Relaxed structures: amorphous La49Hf26Ba25 oxynitride with 13% N

A learned potential made each cell by melting and quenching, and DFT then relaxed it at 0 K.

A cell of the glass, with its volume free (Ba10Hf11La20N8O50), relaxed in r2SCAN+rVV10:
99
Lattice="12.0805 0 0 0 12.0805 0 0 0 12.0805" pbc="T T T"
O 6.65 5.024 0.42
O 9.793 11.861 0.442
La 2.175 1.053 0.613
O 1.154 3.358 0.596
O 10.603 6.608 0.742
La 7.431 0.044 0.831
Hf 11.851 4.85 0.857
Hf 11.364 10.716 0.976
O 3.684 5.624 1.199
O 5.198 11.515 1.328
La 2.435 7.781 1.398
O 0.267 8.712 1.446
O 4.526 8.885 1.377
La 5.803 6.731 1.695
O 7.276 2.015 1.922
Ba 8.727 4.086 1.917
O 0.578 11.714 2.136
Ba 4.922 3.099 2.179
O 8.269 6.599 2.61
O 2.752 1.677 2.683
O 10.381 9.866 2.678
O 11.628 5.037 2.814
La 10.592 7.455 3.012
N 7.579 11.251 2.982
La 5.367 10.334 3.306
Ba 11.764 1.564 3.647
O 5.905 5.476 3.722
O 2.733 7.925 3.686
O 6.016 8.114 3.798
O 9.505 2.837 3.925
Ba 0.803 9.914 4.101
Hf 9.061 10.464 4.109
La 7.755 1.319 4.15
Hf 7.474 6.763 4.412
N 5.332 1.845 4.783
O 11.924 7.539 4.838
La 2.985 1.211 4.889
N 10.055 12.027 4.885
Ba 1.158 5.298 4.958
N 8.881 8.367 4.957
La 4.217 7.25 5.335
O 4.18 10.98 5.259
O 7.979 5.156 5.569
O 1.11 2.689 5.701
La 5.824 3.924 5.664
O 3.708 5.085 5.702
O 1.366 11.725 5.864
N 7.65 10.914 6.038
La 9.793 3.575 6.083
O 6.47 7.38 6.402
Hf 7.732 8.97 6.473
La 5.765 0.196 6.625
N 7.853 2.076 6.744
La 9.526 0.163 7.171
La 2.784 10.321 7.174
Ba 11.124 7.795 7.286
O 3.411 1.264 7.507
La 0.782 1.267 7.632
O 10.07 5.373 7.55
O 3.773 8.105 7.604
O 10.722 2.273 7.78
La 7.778 5.833 7.949
Ba 3.076 3.91 7.954
O 6.025 4.151 8.025
O 1.086 5.785 7.963
O 8.482 8.521 8.238
O 1.011 9.174 8.348
N 4.837 10.959 8.461
Hf 7.398 2.364 8.718
O 11.152 11.4 8.887
La 5.626 8.636 9.091
O 1.989 11.675 9.068
La 11.619 4.622 9.164
Hf 3.98 0.413 9.346
O 1.063 2.902 9.34
O 8.441 0.802 9.425
O 5.575 1.758 9.395
La 2.29 7.349 9.373
O 8.164 3.952 9.658
O 6.544 6.551 9.802
Hf 0.572 10.49 9.922
O 11.037 6.914 9.974
Ba 8.894 10.353 10.109
O 3.453 5.277 10.181
La 5.632 4.389 10.509
Ba 10.683 1.553 10.7
O 4.118 8.614 10.694
O 1.379 8.839 10.989
Ba 8.772 6.05 11.183
O 6.549 10.113 11.225
O 3.627 11.787 11.239
O 10.963 9.596 11.273
Hf 11.81 7.739 11.61
O 0.436 11.782 11.552
O 10.459 3.976 11.828
O 3.873 2.977 11.864
Hf 2.653 4.591 11.902
N 1.123 6.097 11.928
Hf 4.715 10.199 11.895

A cell of the glass, with its volume free (Ba11Hf10La21N7O52), relaxed in r2SCAN+rVV10:
101
Lattice="12.2027 0 0 0 12.2027 0 0 0 12.2027" pbc="T T T"
Ba 4.116 7.457 0.122
O 8.398 8.56 0.1
O 0.972 2.585 0.347
La 4.569 0.28 0.375
La 0.52 9.628 0.545
O 6.993 3.059 0.775
O 6.944 0.254 1.133
O 11.245 7.801 1.066
Ba 11.011 3.789 1.183
N 2.905 10.824 1.152
O 11.788 11.682 1.216
La 2.786 4.225 1.286
O 2.029 7.952 1.436
O 9.221 1.723 1.624
Hf 9.366 7.854 1.704
Hf 6.694 4.889 1.806
N 8.385 6.058 1.825
La 9.725 11.66 2.033
Ba 1.666 0.679 2.433
O 0.881 4.939 2.43
Hf 7.371 1.989 2.591
N 4.827 5.089 2.676
O 8.853 9.561 2.706
Hf 2.771 9.486 2.752
O 4.627 8.644 2.952
O 0.626 9.646 3.011
La 0.384 7.113 3.123
O 3.025 2.776 3.227
Ba 6.44 10.369 3.156
O 5.529 1.518 3.404
N 7.251 3.766 3.559
O 10.143 7.46 3.699
O 8.043 0.712 4.042
Hf 4.734 3.471 4.024
O 10.882 3.505 4.004
La 9.325 5.175 4.134
O 2.279 7.873 4.327
O 2.75 10.866 4.266
O 10.403 11.17 4.27
La 1.078 3.665 4.499
La 4.324 6.845 4.463
Hf 9.721 9.265 4.617
O 0.608 1.011 4.887
La 0.441 10.822 5.014
O 3.497 4.696 5.071
Hf 6.424 0.992 5.271
Ba 10.25 1.419 5.394
O 0.236 5.821 5.352
N 5.804 11.349 5.495
N 8.011 9.212 5.629
O 11.262 9.051 5.924
O 5.499 2.685 5.958
La 3.841 10.262 6.236
O 9.007 5.3 6.364
La 1.29 7.615 6.647
O 3.791 7.848 6.634
O 1.092 3.218 6.872
Hf 7.28 10.618 6.867
O 7.541 0.649 6.997
O 1.423 9.992 7.347
La 1.311 0.965 7.37
La 7.375 4.035 7.364
La 11.681 4.815 7.388
Ba 3.498 4.575 7.52
O 5.989 5.744 7.476
O 11.418 12.149 7.484
Ba 8.726 7.494 7.635
O 3.383 11.978 7.696
O 5.789 9.882 7.936
O 9.768 3.173 8.05
O 1.435 5.965 8.15
La 11.338 9.852 8.336
O 8.757 10.414 8.349
O 11.249 7.512 8.422
La 5.205 0.834 8.648
La 5.091 7.675 8.576
Ba 9.307 0.697 8.799
N 4.298 2.797 9.207
O 1.569 0.808 9.695
O 11.95 4.003 9.694
O 7.916 4.515 9.692
O 7.109 7.82 9.688
La 2.617 10.626 9.694
Hf 9.911 3.927 9.966
O 3.494 8.511 10.068
O 6.911 1.49 10.412
La 2.091 3 10.436
O 0.361 10.147 10.409
Ba 0.444 6.525 10.505
O 4.667 11.635 10.512
Ba 7.311 10.189 10.621
La 5.632 3.597 10.904
Ba 11.786 0.65 11.23
O 9.741 2.4 11.151
O 10.172 5.474 11.198
La 8.046 6.469 11.27
O 2.772 5.152 11.355
O 9.17 11.929 11.557
Hf 8.15 1.352 11.979
O 6.032 5.602 12.147
O 3.92 2.435 12.201

A cell of the glass, with its volume free (Ba10Hf11La20N8O50), relaxed in r2SCAN+rVV10:
99
Lattice="11.9497 0 0 0 11.9497 0 0 0 11.9497" pbc="T T T"
O 4.428 4.368 0.018
N 7.151 2.815 0.087
La 4.882 1.807 0.389
O 10.837 7.576 0.538
O 3.184 8.639 0.621
La 2.134 11.386 0.847
Hf 8.907 3.473 0.894
La 8.528 7.659 0.892
La 2.513 4.307 1.259
O 1.416 6.389 1.3
Ba 5.934 10.26 1.522
O 2.056 1.879 1.669
O 10.298 2.237 1.728
O 8.866 5.339 1.744
O 6.409 7.436 1.822
La 9.515 11.787 1.771
La 6.068 4.886 1.891
O 4.122 0.055 2.032
O 11.903 11.829 2.017
O 8.651 9.63 2.051
O 1.163 9.193 2.316
O 4.031 6.012 2.545
Hf 2.804 7.674 2.457
N 4.87 2.884 2.746
O 7.768 3.139 2.821
O 7.32 0.184 2.96
Hf 3.37 1.512 3.312
Ba 11.479 7.159 3.265
La 0.096 2.173 3.354
O 4.036 8.887 3.489
Hf 6.533 1.812 3.738
Hf 0.575 10.73 3.678
O 2.16 3.036 4.098
O 11.261 4.642 4.052
O 1.937 6.783 4.066
N 1.966 0.153 4.226
La 8.738 4.666 4.23
La 5.942 7.579 4.152
O 6.428 5.252 4.399
Ba 8.481 10.027 4.567
La 3.573 4.76 4.724
O 8.758 7.23 4.721
O 4.819 1.01 4.842
N 10.874 11.101 4.806
La 3.972 10.649 5.048
O 1.033 9.32 5.135
O 6.098 9.692 5.271
O 7.451 2.12 5.483
O 11.57 2.64 5.878
O 4.504 6.734 5.858
Hf 11.788 4.671 6.039
La 2.302 7.622 6.197
O 11.477 6.797 6.346
O 9.591 5.001 6.449
O 1.788 5.069 6.391
Ba 9.742 1.007 6.463
Hf 11.638 9.913 6.522
Ba 1.876 1.553 6.554
Hf 9.369 7.132 6.6
O 4.383 3.614 6.744
O 9.768 9.167 6.871
O 3.453 9.509 6.939
La 6.028 5.377 7.047
La 5.713 1.783 7.205
O 0.219 11.5 7.592
N 7.621 7.118 7.709
Ba 6.006 9.353 7.782
O 3.746 0.307 7.983
N 0.691 8.729 8.009
O 11.836 4.674 8.214
O 7.253 3.568 8.3
Hf 0.047 6.819 8.451
O 6.589 11.876 8.591
La 9.636 3.839 8.696
La 2.163 10.429 8.803
O 9.796 1.547 8.911
O 4.811 5.799 9.039
Ba 2.629 4.396 9.059
N 10.208 6.855 9.288
Hf 8.258 7.183 9.622
O 5.213 2.054 9.789
O 4.368 9.895 9.766
Ba 10.311 10.188 9.757
Hf 4.809 11.889 9.78
O 1.26 6.569 10.039
La 7.878 1.098 10.332
La 6.144 4.194 10.286
O 8.079 8.904 10.488
O 0.789 10.495 10.93
O 3.216 0.396 11.009
O 7.326 6.148 11.043
Ba 4.819 7.567 10.975
N 9.955 3.741 11.093
Ba 11.689 1.66 11.2
O 1.188 3.849 11.398
La 11.468 5.434 11.468
O 6.054 11.88 11.457
O 9.533 11.932 11.508
La 0.96 8.327 11.791

A cell of the glass, with its volume free (Ba10Hf11La19N7O50), relaxed in r2SCAN+rVV10:
97
Lattice="12.106 0 0 0 12.106 0 0 0 12.106" pbc="T T T"
La 5.608 6.107 0.026
O 0.74 3.614 0.23
La 8.014 2.339 0.289
O 8.314 8.901 0.393
O 5.914 1.339 0.527
La 3.576 9.232 0.552
O 2.882 1.402 0.811
Ba 0.411 6.888 0.797
O 0.11 0.671 1.017
O 3.363 5.051 0.993
O 10.062 7.086 0.955
N 10.089 3.465 1.097
O 10.87 10.089 1.145
O 6.739 4.295 1.179
O 8.955 0.49 1.343
Ba 6.938 11.062 1.292
O 5.044 7.61 1.795
Ba 4.625 2.924 2.011
Hf 9.648 8.775 2.082
Hf 10.686 11.89 2.117
Ba 8.799 5.295 2.323
O 2.17 8.248 2.328
La 2.161 0.037 2.561
La 11.968 3.162 2.552
O 0.647 5.368 2.939
La 2.992 6.175 3.083
O 8.197 7.704 3.243
O 9.129 10.516 3.175
Hf 6.251 8.027 3.307
O 11.141 8.084 3.3
O 0.167 11.178 3.379
O 4.407 0.844 3.557
O 10.664 1.258 3.557
O 1.472 1.675 3.864
N 6.132 9.906 3.971
Ba 8.458 1.987 4.159
La 0.959 9.192 4.253
O 3.125 10.566 4.407
O 3.082 4.364 4.645
O 5.531 6.841 4.639
N 9.963 4.298 4.685
Hf 4.932 11.459 4.714
La 11.462 6.249 4.784
Hf 8.107 10.509 4.945
O 1.862 6.94 5.148
O 6.959 0.077 5.164
La 3.139 2.041 5.424
La 11.826 0.321 5.501
O 9.625 11.452 5.903
Ba 7.837 6.519 6.153
Ba 4.08 8.298 6.159
Hf 2.174 5.218 6.276
O 8.12 9.093 6.32
O 0.376 10.268 6.262
O 4.557 0.146 6.517
Hf 10.236 3.705 6.589
O 11.017 7.568 6.733
O 1.64 1.061 6.804
N 0.235 4.689 6.838
O 8.514 2.536 6.965
O 11.158 1.997 7.197
O 2.949 3.523 7.204
La 10.329 9.667 7.423
La 6.716 0.979 7.518
O 3.24 6.25 7.585
O 9.566 5.212 7.719
O 6.466 5.279 7.874
Ba 2.18 11.079 8.068
La 1.042 2.698 8.328
O 4.051 9.186 8.444
La 4.634 4.176 8.614
La 11.443 6.337 8.702
O 11.296 11.294 8.803
O 7.829 11.733 8.833
La 9.876 0.98 8.952
O 5.682 2.18 9.245
La 8.117 4.63 9.391
La 3.039 7.459 9.653
O 10.272 8.35 9.789
Ba 6.328 9.472 9.78
O 1.259 5.693 10.241
O 11.842 2.083 10.293
N 2.662 2.771 10.364
N 9.169 2.777 10.44
O 4.094 5.383 10.494
N 10.183 5.565 10.634
O 1.959 12.046 10.615
O 7.465 6.668 10.67
La 4.449 0.887 10.96
Ba 11.985 10.334 11.02
Hf 9.237 7.39 11.223
O 4.675 8 11.157
Hf 10.806 3.694 11.346
O 1.831 8.651 11.3
Hf 2.392 4.484 11.351
Hf 1.294 1.554 11.568
O 5.022 10.818 11.616

A cell of the glass, with its volume free (Ba10Hf11La20N8O50), relaxed in r2SCAN+rVV10:
99
Lattice="12.0002 0 0 0 12.0002 0 0 0 12.0002" pbc="T T T"
O 6.465 5.012 0.037
N 4.335 2.367 0.09
O 5.661 10.997 0.053
O 10.668 11.33 0.195
O 1.704 8.296 0.359
La 3.694 9.657 0.519
O 5.292 7.691 0.678
La 6.426 1.057 0.772
La 4.351 4.66 0.786
O 1.83 11.204 0.761
O 10.689 7.777 0.922
O 9.87 5.079 0.962
Ba 1.008 5.778 0.957
La 10.416 1.386 1.139
Ba 8.278 9.538 1.132
La 0.046 9.68 1.342
La 2.31 1.564 1.397
La 7.867 4.332 1.857
O 2.313 3.838 2.11
O 8.409 0.376 2.228
Hf 5.432 7.522 2.637
O 6.392 2.398 2.724
O 0.315 1.049 2.772
O 3.916 6.117 2.779
O 4.02 9.063 2.803
O 7.186 6.378 3.003
O 6.695 9.104 3.028
O 3.706 0.649 3.189
Ba 10.461 6.469 3.273
O 0.97 6.26 3.489
O 0.607 9.62 3.53
N 9.23 3.25 3.626
O 9.307 8.669 3.759
Hf 8.078 1.507 3.862
Hf 2.632 4.824 3.921
La 2.371 8.072 4.103
Hf 4.968 1.833 4.286
La 11.6 2.6 4.389
La 1.558 11.584 4.369
O 6.546 0.291 4.639
Hf 7.672 7.741 4.619
La 5.361 10.291 4.611
N 3.989 3.53 4.709
O 5.579 7.614 4.892
O 9.65 0.75 4.958
O 1.237 3.985 5.095
La 9.638 10.385 5.255
O 6.792 2.721 5.426
O 2.986 6.214 5.503
O 3.149 9.822 5.489
O 7.47 9.455 5.749
N 8.673 6.387 5.814
N 0.848 1.19 5.906
Ba 5.458 5.195 5.928
O 4.248 1.034 6.049
La 8.752 3.985 6.037
O 11.783 10.461 6.32
La 2.523 2.67 6.59
O 10.86 3.564 6.692
Ba 0.665 5.884 6.731
La 6.501 1.086 7.2
La 10.544 1.136 7.173
Ba 4.443 8.066 7.423
O 8.341 11.694 7.358
Ba 2.706 11.27 7.538
O 9.504 9.382 7.684
Hf 7.409 9.897 7.835
N 5.499 10.709 7.794
O 8.448 2.463 7.965
La 9.23 7.07 8.073
Hf 11.429 9.895 8.145
O 7.057 7.912 8.273
O 1.643 4.099 8.392
O 2.565 6.682 8.421
O 11.557 7.8 8.365
O 4.19 3.103 8.668
O 5.207 5.715 8.86
N 11.155 11.807 8.971
Hf 3.344 4.998 9.17
O 1.16 9.867 9.281
Ba 11.463 3.739 9.713
O 9.251 5.398 9.802
O 6.127 0.999 9.931
O 7.295 10.227 9.875
Hf 5.318 10.846 9.907
N 3.388 0.017 9.986
Ba 7.306 3.714 9.963
La 1.342 7.708 10.052
Ba 8.868 0.123 10.153
Hf 4.304 1.762 10.169
O 4.453 9.03 10.179
La 6.228 7.291 10.551
La 0.862 11.887 10.644
O 11.751 6.083 10.76
O 2.961 5.389 11.052
O 8.373 7.69 11.259
Hf 9.911 6.448 11.542
O 0.29 1.962 11.711
O 8.384 2.223 11.992

A cell of the glass, with its volume free (Ba11Hf10La21N7O52), relaxed in r2SCAN+rVV10:
101
Lattice="12.0881 0 0 0 12.0881 0 0 0 12.0881" pbc="T T T"
La 9.396 1.498 0.031
O 8.202 5.186 0.13
Ba 3.436 0.761 0.183
O 10.568 3.599 0.388
Ba 2.786 6.052 0.437
O 4.022 10.423 0.434
La 6.197 3.773 0.499
La 11.35 7.77 0.493
O 7.066 0.039 0.585
O 11.756 10.15 1.197
La 5.931 9.662 1.419
O 7.906 2.757 1.517
Ba 9.233 10.284 1.705
Hf 9.315 4.488 1.833
O 4.671 4.902 1.771
O 1.15 7.522 1.803
La 1.993 9.654 1.796
La 0.164 2.26 1.955
O 1.621 4.142 1.953
O 5.207 1.849 2.165
N 10.343 6.256 2.232
O 9.14 0.58 2.336
Hf 7.047 0.978 2.396
O 2.276 1.358 2.496
O 7.406 8.195 2.751
O 4.235 8.816 2.819
O 7.858 5.322 3.05
La 3.521 3.252 3.111
O 10.186 3.24 3.242
O 6.487 11.25 3.189
La 0.425 5.595 3.382
Hf 8.939 7.176 3.505
O 11.592 0.674 3.688
Ba 5.548 6.385 3.655
Ba 3.966 11.797 3.769
O 9.913 8.894 3.933
O 1.791 10.465 3.912
Hf 9.71 1.261 4.211
O 7.589 1.666 4.356
O 2.169 6.399 4.808
La 11.684 10.274 4.834
O 1.139 3.629 4.865
O 5.083 4.02 4.99
Ba 8.117 4.126 5.219
Ba 3.334 8.702 5.196
Ba 7.708 9.964 5.184
O 9.555 11.593 5.2
La 1.001 1.33 5.313
O 3.389 1.607 5.433
O 8.239 6.871 5.377
O 11.347 5.973 5.522
O 10.317 2.189 5.942
La 5.715 1.666 6.118
La 3.086 4.078 6.326
O 1.01 8.771 6.253
O 4.988 11.234 6.329
Hf 0.887 6.82 6.432
O 0.311 11.546 6.603
La 11.418 3.956 6.922
O 5.046 8.207 7.296
La 9.555 7.099 7.353
O 0.958 2.346 7.548
Ba 9.933 0.203 7.668
O 7.351 1.684 7.692
N 2.247 5.856 7.658
O 10.116 9.432 7.696
O 9.186 4.701 7.757
Hf 5.439 10.057 7.865
Ba 2.653 0.285 8.003
N 4.698 3.079 7.951
N 11.79 6.95 8.168
O 7.296 10.466 8.325
La 0.236 9.448 8.515
La 7.292 3.654 8.762
La 4.181 6.708 8.986
O 11.884 4.26 9.279
Hf 1.011 6.042 9.438
N 4.268 10.704 9.361
O 0.181 11.897 9.491
O 8.591 7.005 9.676
Hf 4.078 3.391 9.811
O 2.181 7.925 9.801
La 8.989 9.525 9.937
La 0.48 2.126 9.953
O 2.688 1.912 10.11
Ba 6.62 0.26 10.186
O 2.747 4.906 10.203
O 5.633 4.924 10.183
O 8.691 2.792 10.311
La 10.019 4.976 10.531
N 11.162 9.233 10.604
Hf 3.444 9.469 10.75
O 5.269 2.295 11.025
O 9.695 11.58 11.001
N 4.744 7.904 11.053
O 0.034 6.121 11.247
La 6.957 6.975 11.312
O 1.703 10.424 11.423
Hf 11.811 11.035 11.36
O 7.811 8.991 11.947
O 11.944 1.02 12.065
